Relaxed surfaces of Ta5Hf2BiCs (P4/nmm)

Miller indices refer to the conventional cell with roughly a = 4.7 Å, c = 20.5 Å. A slab's termination, or an adsorbate's site, needn't be the most stable one. Unless it was free, the lattice is the bulk crystal's, which may come from another functional.

A (001) slab (2 Bi, 2 Cs, 4 Hf and 10 Ta atoms), relaxed in r2SCAN+rVV10:
18
Lattice="4.7057 0 0 0 4.7057 0 0 0 33.7035" pbc="T T F"
Cs 3.529 3.529 8.078
Bi 1.176 1.176 9.95
Hf 3.529 1.176 11.896
Hf 1.176 3.529 11.896
Ta 1.176 1.176 13.627
Ta 3.529 3.529 13.629
Ta 3.529 1.176 15.203
Ta 1.176 3.529 15.203
Ta 1.176 1.176 16.853
Ta 3.529 3.529 16.85
Ta 3.529 1.176 18.5
Ta 1.176 3.529 18.5
Ta 1.176 1.176 20.074
Ta 3.529 3.529 20.077
Hf 3.529 1.176 21.807
Hf 1.176 3.529 21.807
Bi 3.529 3.529 23.754
Cs 1.176 1.176 25.626

A (101) slab (6 Bi, 6 Cs, 12 Hf and 30 Ta atoms), relaxed in r2SCAN+rVV10 with the first 20 atoms held:
54
Lattice="4.7057 0 0 0 20.4106 0 0 0 30.1115" pbc="T T F"
Hf 1.176 2.922 12.764
Hf 3.529 13.149 12.769
Ta 1.176 14.828 13.167
Ta 3.529 16.363 13.53
Cs 3.529 6.53 13.619
Ta 1.176 17.97 13.911
Ta 3.529 19.576 14.292
Bi 3.529 10.686 14.603
Ta 1.176 0.694 14.654
Hf 3.529 2.379 15.053
Hf 1.176 12.607 15.058
Bi 1.176 4.3 15.508
Ta 3.529 14.292 15.458
Ta 1.176 15.82 15.82
Ta 3.529 17.426 16.2
Cs 1.176 8.456 16.493
Ta 1.176 19.034 16.581
Ta 3.529 0.158 16.945
Hf 1.176 1.837 17.343
Hf 3.529 12.064 17.348
Cs 3.529 -0.001 6.2
Hf 3.529 14.822 8.114
Ta 1.176 16.237 8.694
Ta 3.529 17.626 9.041
Ta 1.176 19.116 9.51
Ta 3.529 0.246 9.845
Bi 3.529 12.235 9.77
Ta 1.176 1.654 10.166
Hf 1.176 13.85 10.358
Hf 3.529 3.357 10.472
Bi 1.176 5.119 10.587
Ta 3.529 15.432 10.893
Ta 1.176 16.936 11.314
Cs 1.176 9.646 11.372
Ta 3.529 18.526 11.7
Ta 1.176 20.119 12.084
Ta 3.529 1.251 12.415
Ta 1.176 13.735 17.697
Ta 3.529 15.278 18.027
Ta 1.176 16.87 18.412
Cs 3.529 5.34 18.739
Ta 3.529 18.461 18.798
Ta 1.176 19.965 19.218
Bi 3.529 9.867 19.524
Hf 1.176 11.629 19.64
Hf 3.529 1.136 19.753
Ta 3.529 13.332 19.946
Bi 1.176 2.751 20.342
Ta 1.176 14.74 20.266
Ta 3.529 16.281 20.601
Ta 1.176 17.771 21.07
Ta 3.529 19.159 21.418
Hf 1.176 0.164 21.997
Cs 1.176 14.987 23.912

A (101) slab (10 Bi, 10 Cs, 20 Hf and 50 Ta atoms), relaxed in r2SCAN+rVV10 with the first 20 atoms held:
90
Lattice="4.7057 0 0 0 20.4106 0 0 0 39.2694" pbc="T T F"
Hf 1.176 1.837 17.343
Hf 3.529 12.064 17.348
Ta 1.176 13.743 17.746
Ta 3.529 15.278 18.109
Cs 3.529 5.445 18.197
Ta 1.176 16.885 18.49
Ta 3.529 18.491 18.871
Bi 3.529 9.601 19.182
Ta 1.176 20.02 19.233
Hf 3.529 1.294 19.632
Hf 1.176 11.522 19.637
Ta 3.529 13.207 20.037
Bi 1.176 3.215 20.087
Ta 1.176 14.735 20.399
Ta 3.529 16.342 20.779
Cs 1.176 7.371 21.072
Ta 1.176 17.949 21.16
Ta 3.529 19.484 21.524
Hf 1.176 0.752 21.922
Hf 3.529 10.98 21.927
Cs 3.529 20.319 6.225
Hf 3.529 14.901 8.096
Ta 1.176 16.305 8.721
Ta 3.529 17.665 9.104
Ta 1.176 19.123 9.58
Bi 3.529 12.28 9.675
Ta 3.529 0.216 9.889
Ta 1.176 1.608 10.16
Bi 1.176 5.051 10.331
Hf 1.176 13.887 10.319
Hf 3.529 3.286 10.353
Ta 3.529 15.458 10.898
Cs 1.176 9.713 11.296
Ta 1.176 16.95 11.375
Ta 3.529 18.537 11.805
Ta 1.176 20.145 12.163
Ta 3.529 1.3 12.447
Hf 1.176 3.011 12.668
Hf 3.529 13.144 12.669
Cs 3.529 6.449 13.144
Ta 1.176 14.793 13.149
Ta 3.529 16.321 13.585
Ta 1.176 17.97 13.988
Ta 3.529 19.63 14.384
Bi 3.529 10.699 14.492
Ta 1.176 0.79 14.688
Hf 1.176 12.572 15.016
Hf 3.529 2.447 15.092
Bi 1.176 4.334 15.442
Ta 3.529 14.249 15.431
Ta 1.176 15.795 15.821
Ta 3.529 17.415 16.231
Cs 1.176 8.452 16.412
Ta 1.176 19.053 16.598
Ta 3.529 0.179 16.973
Ta 1.176 12.637 22.296
Ta 3.529 14.173 22.672
Cs 3.529 4.364 22.857
Ta 1.176 15.812 23.038
Ta 3.529 17.432 23.449
Bi 3.529 8.482 23.827
Ta 1.176 18.978 23.839
Hf 1.176 10.369 24.178
Hf 3.529 0.244 24.253
Ta 3.529 12.026 24.581
Bi 1.176 2.117 24.777
Ta 1.176 13.597 24.885
Ta 3.529 15.257 25.281
Ta 1.176 16.905 25.684
Cs 1.176 6.367 26.125
Ta 3.529 18.434 26.12
Hf 3.529 9.805 26.602
Hf 1.176 20.083 26.6
Ta 1.176 11.516 26.822
Ta 3.529 13.082 27.106
Ta 1.176 14.689 27.464
Ta 3.529 16.277 27.894
Cs 3.529 3.103 27.973
Ta 1.176 17.769 28.371
Bi 3.529 7.765 28.938
Hf 1.176 9.53 28.917
Hf 3.529 19.339 28.951
Ta 3.529 11.208 29.11
Ta 1.176 12.6 29.38
Bi 1.176 0.536 29.594
Ta 3.529 14.104 29.69
Ta 1.176 15.561 30.166
Ta 3.529 16.922 30.549
Hf 1.176 18.326 31.173
Cs 1.176 12.907 33.044

A (100) slab (6 Bi, 6 Cs, 12 Hf and 30 Ta atoms), relaxed in r2SCAN+rVV10:
54
Lattice="4.7057 0 0 0 19.8607 0 0 0 28.1443" pbc="T T F"
Cs 3.529 12.291 7.058
Bi 3.529 6.43 7.698
Hf 1.176 15.503 8.026
Hf 1.176 4.784 8.201
Ta 3.529 16.951 8.263
Ta 1.176 18.419 8.314
Ta 3.529 0.115 8.443
Ta 1.176 1.661 8.383
Ta 3.529 3.117 8.396
Cs 1.176 8.539 10.007
Bi 1.176 13.12 10.089
Hf 3.529 14.976 10.357
Hf 3.529 5.039 10.497
Ta 1.176 3.294 10.646
Ta 1.176 16.685 10.569
Ta 1.176 0.047 10.698
Ta 3.529 1.705 10.721
Ta 3.529 18.245 10.655
Cs 3.529 11.236 12.614
Hf 1.176 14.788 12.806
Ta 3.529 0.008 12.938
Hf 1.176 5.093 12.944
Bi 3.529 7.016 12.885
Ta 3.529 16.508 12.861
Ta 1.176 18.129 12.931
Ta 1.176 1.752 12.979
Ta 3.529 3.379 12.961
Ta 3.529 1.732 15.213
Hf 3.529 14.768 15.201
Ta 1.176 16.481 15.184
Ta 3.529 18.108 15.166
Ta 1.176 19.853 15.207
Ta 1.176 3.352 15.283
Hf 3.529 5.073 15.339
Bi 1.176 12.845 15.259
Cs 1.176 8.624 15.531
Ta 1.176 18.156 17.423
Ta 3.529 19.814 17.446
Ta 1.176 1.616 17.489
Ta 3.529 16.567 17.499
Ta 3.529 3.175 17.575
Hf 1.176 14.822 17.647
Hf 1.176 4.884 17.787
Bi 3.529 6.74 18.056
Cs 3.529 11.321 18.138
Ta 1.176 16.744 19.749
Ta 1.176 19.745 19.701
Ta 3.529 1.441 19.83
Ta 3.529 18.2 19.761
Ta 1.176 2.909 19.881
Hf 3.529 15.077 19.943
Hf 3.529 4.358 20.119
Bi 1.176 13.431 20.446
Cs 1.176 7.569 21.087

A (100) slab (10 Bi, 10 Cs, 20 Hf and 50 Ta atoms), relaxed in r2SCAN+rVV10:
90
Lattice="4.7057 0 0 0 19.8607 0 0 0 37.5558" pbc="T T F"
Cs 3.529 12.31 7.067
Bi 3.529 6.369 7.631
Hf 1.176 15.49 8.02
Hf 1.176 4.729 8.143
Ta 3.529 16.937 8.279
Ta 1.176 18.399 8.32
Ta 3.529 0.092 8.437
Ta 1.176 1.624 8.354
Ta 3.529 3.07 8.352
Cs 1.176 8.49 9.927
Bi 1.176 13.162 10.112
Hf 3.529 5 10.443
Hf 3.529 15.004 10.393
Ta 1.176 3.266 10.613
Ta 1.176 16.699 10.578
Ta 1.176 0.045 10.701
Ta 3.529 1.683 10.708
Ta 3.529 18.255 10.67
Cs 3.529 11.285 12.566
Bi 3.529 6.974 12.784
Hf 1.176 14.863 12.82
Ta 3.529 3.328 12.931
Hf 1.176 5.037 12.903
Ta 3.529 16.574 12.898
Ta 3.529 0.018 12.979
Ta 1.176 1.726 12.985
Ta 1.176 18.18 12.964
Cs 1.176 8.698 15.191
Bi 1.176 12.905 15.17
Hf 3.529 14.855 15.22
Ta 1.176 16.585 15.232
Ta 1.176 0.011 15.287
Ta 3.529 1.701 15.273
Ta 1.176 3.299 15.288
Hf 3.529 5.032 15.257
Ta 3.529 18.184 15.256
Ta 3.529 0.005 17.595
Ta 1.176 1.664 17.613
Ta 3.529 3.245 17.609
Hf 1.176 4.998 17.635
Bi 3.529 6.976 17.627
Cs 3.529 11.179 17.555
Hf 1.176 14.883 17.579
Ta 3.529 16.616 17.58
Ta 1.176 18.201 17.583
Bi 1.176 12.885 19.929
Hf 3.529 14.863 19.92
Ta 1.176 16.616 19.946
Ta 3.529 18.197 19.943
Ta 3.529 1.66 19.973
Ta 1.176 3.244 19.976
Hf 3.529 4.977 19.977
Cs 1.176 8.682 20
Ta 1.176 19.855 19.961
Ta 1.176 1.677 22.3
Ta 3.529 3.276 22.323
Hf 1.176 5.006 22.336
Hf 1.176 14.829 22.299
Ta 3.529 16.562 22.267
Ta 1.176 18.16 22.283
Ta 3.529 19.85 22.268
Bi 3.529 6.955 22.386
Cs 3.529 11.162 22.364
Ta 3.529 1.681 24.592
Ta 1.176 16.532 24.625
Ta 3.529 18.135 24.571
Ta 1.176 19.843 24.577
Ta 1.176 3.287 24.658
Hf 3.529 4.998 24.736
Hf 3.529 14.824 24.653
Bi 1.176 12.887 24.772
Cs 1.176 8.576 24.99
Ta 1.176 18.177 26.848
Ta 1.176 1.606 26.886
Ta 3.529 16.595 26.943
Ta 3.529 19.816 26.855
Ta 3.529 3.161 26.978
Hf 1.176 14.861 27.112
Hf 1.176 4.856 27.162
Bi 3.529 6.698 27.444
Cs 3.529 11.371 27.629
Ta 1.176 19.769 29.118
Ta 3.529 1.462 29.236
Ta 1.176 16.791 29.204
Ta 3.529 18.237 29.202
Ta 1.176 2.924 29.276
Hf 3.529 15.132 29.413
Hf 3.529 4.37 29.536
Bi 1.176 13.491 29.925
Cs 1.176 7.551 30.488

A (210) slab (12 Bi, 12 Cs, 24 Hf and 60 Ta atoms), relaxed in r2SCAN+rVV10:
108
Lattice="10.5223 0 0 0 19.8607 0 0 0 27.9546" pbc="T T F"
Cs 3.526 19.258 5.436
Bi 0.524 14.177 7.271
Cs 3.649 12.17 7.824
Hf 5.83 15.569 8.111
Hf 5.942 4.456 8.16
Ta 0.76 17.008 8.304
Ta 0.68 2.915 8.396
Ta 6.012 18.444 8.445
Ta 0.739 0.07 8.518
Ta 6.002 1.503 8.46
Bi 3.711 6.333 8.594
Hf 8.971 15.245 8.98
Hf 8.944 4.563 9.105
Ta 3.823 3.042 9.23
Ta 3.677 16.958 9.188
Ta 9.036 18.366 9.227
Ta 8.995 1.586 9.286
Ta 3.74 0.044 9.35
Cs 6.913 8.28 9.435
Bi 6.834 13.272 9.857
Hf 1.588 15.03 10.056
Hf 1.652 4.893 10.158
Ta 6.864 16.708 10.324
Ta 6.853 3.21 10.435
Ta 6.87 0.025 10.521
Ta 1.617 1.68 10.502
Cs 10.056 11.45 10.496
Ta 1.591 18.289 10.484
Bi 9.987 6.721 11.084
Hf 4.711 14.958 11.144
Hf 4.708 4.99 11.23
Ta 9.995 16.626 11.269
Ta 9.982 0.029 11.444
Ta 4.748 1.694 11.45
Ta 10.014 3.302 11.364
Ta 4.73 18.211 11.426
Cs 2.638 8.572 12.031
Bi 2.623 13.009 12.146
Hf 7.902 14.841 12.305
Hf 7.902 5.038 12.425
Ta 2.641 16.544 12.397
Ta 2.661 0.014 12.515
Ta 7.912 1.735 12.508
Ta 2.645 3.366 12.45
Ta 7.903 18.149 12.451
Cs 5.786 11.26 13.31
Bi 5.764 6.921 13.442
Hf 0.527 14.825 13.368
Ta 5.771 16.508 13.419
Ta 5.785 0.011 13.487
Ta 0.528 1.76 13.494
Ta 5.782 3.355 13.494
Hf 0.531 5.061 13.482
Ta 0.521 18.127 13.468
Ta 3.688 1.734 14.487
Ta 8.96 3.353 14.536
Bi 8.967 12.94 14.513
Hf 3.678 14.8 14.473
Ta 8.949 16.506 14.46
Ta 3.681 18.101 14.461
Ta 8.947 19.849 14.467
Hf 3.682 5.036 14.587
Cs 8.945 8.601 14.644
Ta 6.819 18.126 15.447
Ta 1.548 19.847 15.44
Ta 6.828 1.711 15.504
Hf 6.829 14.822 15.53
Ta 1.564 16.495 15.504
Ta 1.568 3.317 15.558
Hf 6.829 5.019 15.65
Bi 1.586 6.851 15.808
Cs 1.571 11.288 15.924
Ta 10.001 1.65 16.528
Ta 9.983 18.167 16.505
Ta 4.75 19.832 16.51
Ta 4.718 16.559 16.591
Ta 4.736 3.235 16.685
Hf 10.023 14.871 16.725
Hf 10.02 4.903 16.81
Bi 4.745 13.14 16.871
Ta 7.861 19.836 17.434
Ta 2.618 1.572 17.471
Cs 4.675 8.411 17.459
Ta 7.878 16.651 17.52
Ta 2.592 18.181 17.453
Ta 7.867 3.153 17.63
Hf 2.557 14.968 17.797
Hf 2.621 4.831 17.898
Bi 7.897 6.588 18.097
Cs 7.819 11.581 18.52
Ta 0.469 19.817 18.604
Ta 5.695 1.494 18.728
Ta 0.386 16.818 18.724
Ta 5.736 18.274 18.669
Ta 0.532 2.902 18.767
Hf 5.787 15.298 18.85
Hf 5.76 4.615 18.974
Bi 0.498 13.527 19.361
Ta 3.47 19.791 19.436
Ta 8.719 1.416 19.51
Ta 8.73 18.357 19.494
Ta 3.529 16.946 19.559
Ta 3.449 2.852 19.651
Hf 8.901 4.292 19.844
Hf 8.79 15.405 19.795
Cs 0.56 7.691 20.131
Bi 3.685 5.684 20.683
Cs 0.683 0.603 22.519

A (103) slab (6 Bi, 6 Cs, 12 Hf and 30 Ta atoms), relaxed in r2SCAN+rVV10 with the first 30 atoms held:
54
Lattice="4.7057 0 0 0 24.3668 0 0 0 31.7086" pbc="T T F"
Bi 3.529 5.77 12.8
Ta 1.176 10.149 13.025
Ta 3.529 14.143 12.977
Cs 1.176 2.994 13.713
Hf 1.176 7.379 13.943
Ta 3.529 11.434 13.939
Ta 1.176 15.489 13.934
Hf 3.529 19.544 13.93
Cs 3.529 23.929 14.16
Ta 3.529 16.775 14.848
Ta 3.529 8.791 14.946
Ta 1.176 12.78 14.896
Bi 1.176 21.153 15.073
Hf 1.176 18.181 15.848
Hf 3.529 6.016 15.861
Ta 1.176 10.071 15.857
Ta 3.529 14.126 15.852
Bi 3.529 3.044 16.635
Ta 3.529 11.416 16.813
Ta 1.176 15.406 16.762
Ta 1.176 7.422 16.86
Cs 1.176 0.267 17.548
Hf 1.176 4.653 17.779
Ta 3.529 8.708 17.774
Ta 1.176 12.763 17.77
Hf 3.529 16.818 17.765
Cs 3.529 21.203 17.996
Ta 1.176 10.054 18.731
Ta 3.529 14.048 18.684
Bi 1.176 18.427 18.909
Hf 3.529 12.012 8.323
Bi 3.529 8.998 8.887
Ta 1.176 13.097 9.401
Cs 1.176 6.012 9.67
Hf 1.176 10.283 10.05
Ta 3.529 14.281 10.202
Ta 3.529 11.569 11.128
Ta 1.176 15.504 11.208
Hf 3.529 8.763 11.995
Ta 1.176 12.806 12.082
Ta 3.529 16.878 12.104
Ta 1.176 18.019 12.981
Ta 3.529 6.178 18.727
Ta 1.176 7.319 19.604
Ta 3.529 11.391 19.627
Hf 1.176 15.433 19.713
Ta 3.529 8.693 20.501
Ta 1.176 12.628 20.581
Ta 1.176 9.916 21.506
Hf 3.529 13.914 21.658
Cs 3.529 18.184 22.038
Ta 3.529 11.1 22.307
Bi 1.176 15.199 22.821
Hf 1.176 12.185 23.385

A (110) slab (8 Bi, 8 Cs, 16 Hf and 40 Ta atoms), relaxed in r2SCAN+rVV10 with the first 26 atoms held:
72
Lattice="6.6549 0 0 0 19.8607 0 0 0 29.6898" pbc="T T F"
Ta 1.664 1.651 13.181
Ta 4.991 1.651 13.181
Hf 1.664 4.954 13.181
Hf 4.991 4.954 13.181
Hf 1.664 14.907 13.181
Hf 4.991 14.907 13.181
Ta 1.664 18.21 13.181
Ta 4.991 18.21 13.181
Ta 0 -0.001 14.845
Ta 3.327 0.001 14.845
Ta 0 3.228 14.845
Ta 3.327 3.222 14.845
Bi 3.327 6.928 14.845
Cs 0 8.662 14.845
Cs 3.327 11.199 14.845
Bi 0 12.933 14.845
Ta 0 16.638 14.845
Ta 3.327 16.632 14.845
Ta 1.664 1.651 16.509
Ta 4.991 1.651 16.509
Hf 1.664 4.954 16.509
Hf 4.991 4.954 16.509
Hf 1.664 14.907 16.509
Hf 4.991 14.907 16.509
Ta 1.664 18.21 16.509
Ta 4.991 18.21 16.509
Cs 0 3.704 6.201
Cs 3.327 16.157 6.201
Bi 3.327 5.582 7.436
Bi 0 14.279 7.436
Hf 1.788 4.675 9.749
Hf 4.867 4.675 9.749
Hf 1.539 15.186 9.749
Hf 5.115 15.186 9.749
Ta 1.661 1.563 10.066
Ta 4.994 1.563 10.066
Ta 1.666 18.298 10.066
Ta 4.989 18.298 10.066
Cs 3.327 8.406 10.472
Cs 0 11.454 10.472
Bi 0 6.633 11.238
Bi 3.327 13.228 11.238
Ta 0 3.222 11.479
Ta 3.327 3.184 11.541
Ta 3.327 16.639 11.479
Ta 0 16.677 11.541
Ta 0 0.005 11.585
Ta 3.327 19.855 11.585
Ta 0 0.001 18.092
Ta 3.327 -0.001 18.092
Ta 0 3.263 18.215
Ta 3.327 3.252 18.195
Ta 0 16.609 18.195
Ta 3.327 16.598 18.215
Bi 0 6.654 18.451
Bi 3.327 13.206 18.451
Cs 3.327 8.417 18.768
Cs 0 11.444 18.768
Ta 1.658 1.603 19.757
Ta 4.997 1.603 19.757
Ta 1.669 18.257 19.757
Ta 4.986 18.257 19.757
Hf 1.716 4.701 20.069
Hf 4.938 4.701 20.069
Hf 1.611 15.16 20.069
Hf 5.044 15.16 20.069
Ta 3.327 0.003 21.319
Ta 0 19.858 21.319
Ta 0 2.884 21.446
Ta 3.327 16.976 21.446
Ta 3.327 2.855 21.492
Ta 0 17.005 21.492

A (111) slab (8 Bi, 8 Cs, 16 Hf and 40 Ta atoms), relaxed in r2SCAN+rVV10 with the first 26 atoms held:
72
Lattice="6.6549 0 0 3.3275 20.1375 0 0 0 29.218" pbc="T T F"
Ta 3.327 1.81 12.539
Ta 6.655 1.803 12.538
Hf 4.991 13.603 12.828
Hf 8.319 13.603 12.828
Bi 6.655 5.458 13.15
Cs 3.327 7.168 13.436
Ta 4.991 16.86 13.373
Ta 8.319 16.86 13.373
Cs 6.655 9.67 13.856
Ta 4.991 20.116 13.919
Ta 8.319 20.116 13.919
Bi 3.327 11.381 14.142
Hf 1.664 3.236 14.465
Hf 4.991 3.236 14.465
Ta 3.327 15.035 14.754
Ta 6.655 15.029 14.753
Ta 3.327 18.213 15.287
Ta 6.655 18.214 15.287
Ta 3.327 1.254 15.819
Ta 6.655 1.26 15.82
Hf 4.991 13.053 16.109
Hf 8.319 13.053 16.109
Bi 3.327 4.908 16.432
Cs 6.655 6.618 16.718
Ta 4.991 16.31 16.655
Ta 8.319 16.31 16.655
Cs 6.655 5.271 7.515
Ta 3.327 16.546 8.235
Ta 6.655 16.501 8.293
Ta 3.327 19.264 8.9
Ta 6.655 19.285 8.885
Hf 4.93 14.477 9.344
Hf 8.38 14.477 9.344
Ta 3.327 2.175 9.444
Ta 6.655 2.128 9.457
Bi 3.327 5.654 9.519
Cs 3.327 10.281 10.066
Ta 5.001 17.457 10.188
Ta 8.309 17.457 10.188
Bi 6.655 12.31 10.616
Ta 1.672 0.489 10.685
Ta 4.983 0.489 10.685
Hf 1.674 3.823 11.119
Hf 4.981 3.823 11.119
Ta 6.655 15.551 11.426
Ta 3.327 15.57 11.453
Ta 3.327 18.777 12.076
Ta 6.655 18.78 12.071
Ta 4.98 19.589 17.212
Ta 8.33 19.589 17.212
Bi 6.655 11.066 17.718
Hf 1.668 2.692 17.781
Hf 4.987 2.692 17.781
Cs 3.327 9.277 17.856
Ta 3.327 14.52 18.037
Ta 6.655 14.461 18.073
Ta 3.327 17.67 18.513
Ta 6.655 17.661 18.496
Ta 3.327 0.649 19.053
Ta 6.655 0.677 19.154
Hf 4.865 12.711 19.527
Hf 8.444 12.711 19.527
Ta 5.015 15.855 19.751
Ta 8.295 15.855 19.751
Bi 6.655 3.909 20.033
Ta 5.015 18.88 20.29
Ta 8.295 18.88 20.29
Cs 3.327 5.685 20.749
Hf 1.775 1.695 21.03
Hf 4.88 1.695 21.03
Bi 3.327 11.204 21.515
Cs 6.655 13.003 23.175

A (111) slab (12 Bi, 12 Cs, 24 Hf and 60 Ta atoms), relaxed in r2SCAN+rVV10 with the first 26 atoms held:
108
Lattice="6.6549 0 0 3.3275 20.1375 0 0 0 35.7814" pbc="T T F"
Ta 3.327 1.254 15.819
Ta 6.655 1.26 15.82
Hf 4.991 13.053 16.109
Hf 8.319 13.053 16.109
Bi 3.327 4.908 16.432
Cs 6.655 6.618 16.718
Ta 4.991 16.31 16.655
Ta 8.319 16.31 16.655
Cs 3.327 9.121 17.137
Ta 4.991 19.567 17.201
Ta 8.319 19.567 17.201
Bi 6.655 10.831 17.424
Hf 1.664 2.686 17.746
Hf 4.991 2.686 17.746
Ta 3.327 14.479 18.035
Ta 6.655 14.485 18.036
Ta 3.327 17.664 18.569
Ta 6.655 17.663 18.569
Ta 3.327 0.71 19.102
Ta 6.655 0.704 19.101
Hf 4.991 12.503 19.391
Hf 8.319 12.503 19.391
Bi 6.655 4.358 19.713
Ta 4.991 15.76 19.937
Ta 8.319 15.76 19.937
Cs 3.327 6.069 20
Cs 6.655 5.058 7.289
Ta 3.327 16.613 8.249
Ta 6.655 16.567 8.302
Ta 3.327 19.287 8.945
Ta 6.655 19.298 8.924
Bi 3.327 5.546 9.267
Hf 4.93 14.537 9.313
Hf 8.38 14.537 9.313
Ta 3.327 2.103 9.373
Ta 6.655 2.059 9.404
Cs 3.327 10.43 9.869
Ta 4.999 17.489 10.238
Ta 8.311 17.489 10.238
Bi 6.655 12.343 10.521
Ta 1.673 0.504 10.744
Ta 4.982 0.504 10.744
Hf 1.68 3.793 10.98
Hf 4.975 3.793 10.98
Ta 6.655 15.573 11.424
Ta 3.327 15.591 11.45
Ta 3.327 18.795 12.149
Ta 6.655 18.801 12.136
Ta 3.327 1.9 12.511
Ta 6.655 1.883 12.532
Hf 4.992 13.612 12.752
Hf 8.318 13.612 12.752
Bi 6.655 5.315 12.991
Cs 3.327 7.075 12.964
Ta 4.992 16.835 13.43
Ta 8.318 16.835 13.43
Cs 6.655 9.734 13.55
Ta 1.663 0.01 13.986
Ta 4.992 0.01 13.986
Bi 3.327 11.421 14.058
Hf 1.671 3.261 14.468
Hf 4.983 3.261 14.468
Ta 3.327 15.001 14.739
Ta 6.655 15.001 14.744
Ta 3.327 18.202 15.309
Ta 6.655 18.208 15.317
Ta 4.988 19.037 20.474
Ta 8.322 19.037 20.474
Cs 6.655 8.599 20.613
Bi 3.327 10.29 20.781
Hf 1.664 2.175 21.041
Hf 4.991 2.175 21.041
Ta 3.327 13.895 21.312
Ta 6.655 13.902 21.292
Ta 3.327 17.124 21.774
Ta 6.655 17.132 21.775
Ta 3.327 0.207 22.372
Ta 6.655 0.222 22.385
Hf 5 11.924 22.709
Hf 8.31 11.924 22.709
Bi 3.327 3.776 23.117
Ta 4.995 15.178 23.18
Ta 8.314 15.178 23.18
Cs 6.655 5.448 23.618
Ta 4.979 18.491 23.718
Ta 8.331 18.491 23.718
Hf 1.666 1.568 24.39
Hf 4.989 1.568 24.39
Bi 6.655 9.962 24.359
Cs 3.327 8.185 24.505
Ta 3.327 13.41 24.595
Ta 6.655 13.359 24.647
Ta 3.327 16.559 25.003
Ta 6.655 16.552 24.991
Ta 6.655 19.641 25.604
Ta 3.327 19.671 25.702
Hf 4.866 11.638 26.136
Hf 8.444 11.638 26.136
Ta 5.006 14.771 26.296
Ta 8.303 14.771 26.296
Bi 6.655 2.743 26.678
Ta 5.011 17.73 26.817
Ta 8.298 17.73 26.817
Cs 3.327 4.467 27.447
Hf 1.774 0.507 27.611
Hf 4.881 0.507 27.611
Bi 3.327 10.174 28.152
Cs 6.655 12.051 29.775

A (102) slab (6 Bi, 6 Cs, 12 Hf and 30 Ta atoms), relaxed in r2SCAN+rVV10 with the first 24 atoms held:
54
Lattice="4.7057 0 0 0 21.9778 0 0 0 31.2536" pbc="T T F"
Ta 1.176 17.928 13.145
Ta 1.176 12.511 13.181
Bi 1.176 1.726 13.278
Bi 3.529 8.161 13.723
Ta 3.529 19.354 13.82
Ta 3.529 13.937 13.857
Hf 1.176 9.945 14.569
Ta 1.176 15.429 14.564
Hf 1.176 20.913 14.559
Cs 1.176 5.586 15.107
Ta 3.529 11.509 15.31
Ta 3.529 16.921 15.271
Ta 1.176 18.34 15.944
Ta 1.176 12.929 15.983
Cs 3.529 2.286 16.147
Hf 3.529 8.937 16.695
Ta 3.529 14.421 16.69
Hf 3.529 19.905 16.685
Ta 1.176 10.496 17.434
Ta 1.176 15.913 17.397
Bi 1.176 21.689 17.53
Bi 3.529 6.146 17.976
Ta 3.529 11.921 18.109
Ta 3.529 17.339 18.072
Cs 3.529 18.724 7.151
Hf 3.529 13.581 8.235
Ta 1.176 14.847 9.075
Bi 3.529 10.685 9.304
Ta 3.529 16.118 9.737
Hf 1.176 12.16 10.214
Ta 1.176 17.502 10.451
Cs 1.176 7.823 10.622
Ta 3.529 13.589 11.078
Ta 3.529 18.963 11.103
Ta 1.176 14.979 11.792
Ta 1.176 20.268 11.76
Hf 3.529 10.966 12.399
Ta 3.529 16.454 12.499
Hf 3.529 21.924 12.522
Hf 1.176 7.926 18.732
Ta 1.176 13.396 18.755
Hf 1.176 18.884 18.854
Ta 3.529 9.582 19.494
Ta 3.529 14.871 19.462
Ta 1.176 10.887 20.15
Ta 1.176 16.26 20.175
Cs 3.529 0.049 20.632
Ta 3.529 12.347 20.803
Hf 3.529 17.69 21.039
Ta 1.176 13.732 21.517
Bi 1.176 19.165 21.95
Ta 3.529 15.003 22.179
Hf 1.176 16.269 23.018
Cs 1.176 11.126 24.102
